Relaxed surfaces of LaAlTeO6 (P312)

Miller indices refer to the conventional cell with roughly a = 5.1 Å, c = 5.2 Å. A slab's termination, or an adsorbate's site, needn't be the most stable one. Unless it was free, the lattice is the bulk crystal's, which may come from another functional.

A (2-1-12) slab (6 Al, 6 La, 36 O and 6 Te atoms), relaxed in r2SCAN:
54
Lattice="7.2921 0 0 0 8.7813 0 0 0 27.141" pbc="T T F"
O 0.039 0.06 8.003
O 1.939 6.955 8.734
O 2.008 1.861 8.912
La 3.491 0.272 9.222
Te 0.202 7.41 9.214
Al 0.313 1.423 9.257
O 5.597 7.168 9.342
O 5.652 1.577 9.397
O 5.001 4.363 9.629
O 0.178 2.899 10.375
O 0.147 5.877 10.363
O 0.581 8.776 10.482
La 2.156 4.295 10.551
Te 5.581 2.944 10.749
Al 5.532 5.827 10.711
O 3.727 2.594 11.2
O 3.699 6.088 11.192
O 3.627 0.004 11.53
O 5.863 4.418 11.937
O 5.746 7.065 12.216
O 5.781 1.727 12.266
Al 3.931 1.435 12.721
Te 3.891 7.286 12.7
La 0.099 8.759 12.897
O 2.041 1.547 13.093
O 2.014 7.168 13.103
O 1.712 4.346 13.207
O 4.302 8.737 13.934
O 4.001 2.777 14.038
O 3.973 5.937 14.048
La 5.916 4.369 14.244
Te 2.124 2.895 14.441
Al 2.084 5.826 14.42
O 0.269 2.674 14.925
O 0.233 6.118 14.875
O 0.151 0.028 15.204
O 2.388 4.395 15.611
O 2.316 1.697 15.949
O 2.287 6.984 15.941
Al 0.483 1.437 16.43
Te 0.434 7.334 16.392
La 3.858 8.686 16.59
O 5.434 4.385 16.659
O 5.867 1.486 16.778
O 5.837 7.29 16.766
O 1.014 8.753 17.512
O 0.363 5.967 17.744
O 0.417 2.778 17.799
Te 5.813 3.019 17.927
La 2.523 4.663 17.919
Al 5.701 5.814 17.884
O 4.007 6.252 18.229
O 4.076 2.565 18.407
O 5.975 4.45 19.138

A (10-11) slab (4 Al, 4 La, 24 O and 4 Te atoms), relaxed in r2SCAN with the first 14 atoms held:
36
Lattice="5.0699 0 0 2.535 6.8373 0 0 0 27.9455" pbc="T T F"
Al 2.535 5.087 11.732
O 1.587 3.45 12.019
La 2.535 1.198 12.293
O 6.03 5.789 12.561
Te 5.07 4.147 12.854
O 4.443 2.382 13.294
O 3.482 5.092 13.394
O 1.575 1.328 14.552
O 5.697 4.024 14.669
Al 5.07 2.267 15.098
O 4.122 0.63 15.384
La 2.535 5.216 15.658
O 3.495 2.97 15.927
Te 2.535 1.328 16.219
O 4.068 0.236 7.907
O 3.166 2.817 8.059
Al 2.641 1.214 8.608
O 4.194 6.368 8.637
La 4.835 3.956 8.887
O 0.977 1.812 9.262
Te 5.105 0.121 9.47
O 1.96 5.186 9.921
O 3.561 1.076 10.216
O 4.105 4.122 11.211
O 3.225 6.809 11.315
O 4.394 6.442 16.749
O 0.939 2.289 16.791
O 6.566 5.336 17.897
O 3.153 1.256 18.07
Al 5.025 6.35 18.547
O 4.1 4.663 18.844
La 5.148 2.442 18.932
O 0.912 0.162 19.369
Te 2.412 5.331 19.541
O 1.893 3.612 20.086
O 6.011 6.337 20.163

A (10-10) slab (3 Al, 3 La, 18 O and 3 Te atoms), relaxed in r2SCAN with the first 9 atoms held:
27
Lattice="5.0699 0 0 0 5.2413 0 0 0 27.3558" pbc="T T F"
Al 0 2.621 12.211
O 1.575 1.55 12.396
O 3.495 3.692 12.396
O 4.122 1.55 13.482
O 0.947 3.692 13.482
Te 2.535 2.621 13.674
La 0 0 15.138
O 1.908 1.55 15.145
O 3.162 3.692 15.145
O 4.007 1.69 7.941
O 1.063 3.552 7.941
Al 2.535 2.621 8.225
O 1.551 1.457 9.176
Te 0 2.621 9.234
O 3.519 3.784 9.176
O 4.402 1.582 10.733
O 0.668 3.66 10.733
La 2.535 0 10.817
Al 2.535 2.621 16.582
O 4.119 1.57 16.795
O 0.951 3.671 16.795
O 1.593 1.546 17.856
O 3.477 3.695 17.856
Te 0 2.621 18.162
La 2.535 0 19.211
O 4.357 1.468 19.473
O 0.712 3.773 19.473

A (11-22) slab (6 Al, 6 La, 36 O and 6 Te atoms), relaxed in r2SCAN:
54
Lattice="7.2921 0 0 0 8.7813 0 0 0 25.3377" pbc="T T F"
O 4.572 0.017 7.669
O 2.344 5.956 8.008
O 4.877 2.574 8.106
O 5.164 6.156 8.071
O 1.868 2.282 8.197
La 0.068 0.314 8.324
Te 3.649 7.22 8.304
Al 3.412 1.402 8.354
O 2.32 8.601 8.509
La 1.724 4.104 9.628
O 6.585 4.367 9.614
O 6.908 7.252 9.817
O 6.758 1.691 9.935
Te 5.285 2.968 9.91
Al 5.518 5.893 9.902
O 3.814 1.682 10.138
O 4.069 7.188 10.123
O 4.162 4.476 10.221
O 1.115 0.125 11.433
O 1.401 6.1 11.64
O 1.193 2.83 11.721
O 5.87 6.06 11.747
Te 7.275 7.377 11.727
Al 7.118 1.513 11.838
O 5.632 2.73 11.801
La 3.578 0.058 11.918
O 5.997 0.011 12.034
O 2.815 4.401 13.303
La 5.234 4.449 13.42
Al 1.694 5.904 13.5
O 3.18 7.12 13.537
O 2.942 1.669 13.59
Te 1.537 2.986 13.611
O 0.327 7.22 13.617
O 0.119 1.709 13.698
O 0.405 4.516 13.905
O 4.65 0.085 15.117
O 4.743 2.797 15.214
O 4.998 6.073 15.2
Al 3.294 1.503 15.436
O 2.055 6.082 15.403
Te 3.527 7.359 15.428
O 1.905 2.862 15.521
La 7.088 8.495 15.709
O 2.227 8.758 15.724
O 6.492 4.21 16.829
Te 5.163 2.829 17.034
La 1.452 4.705 17.013
Al 5.4 5.792 16.984
O 6.944 6.673 17.141
O 3.935 6.965 17.232
O 6.468 1.565 17.33
O 3.648 1.765 17.267
O 4.24 4.408 17.669
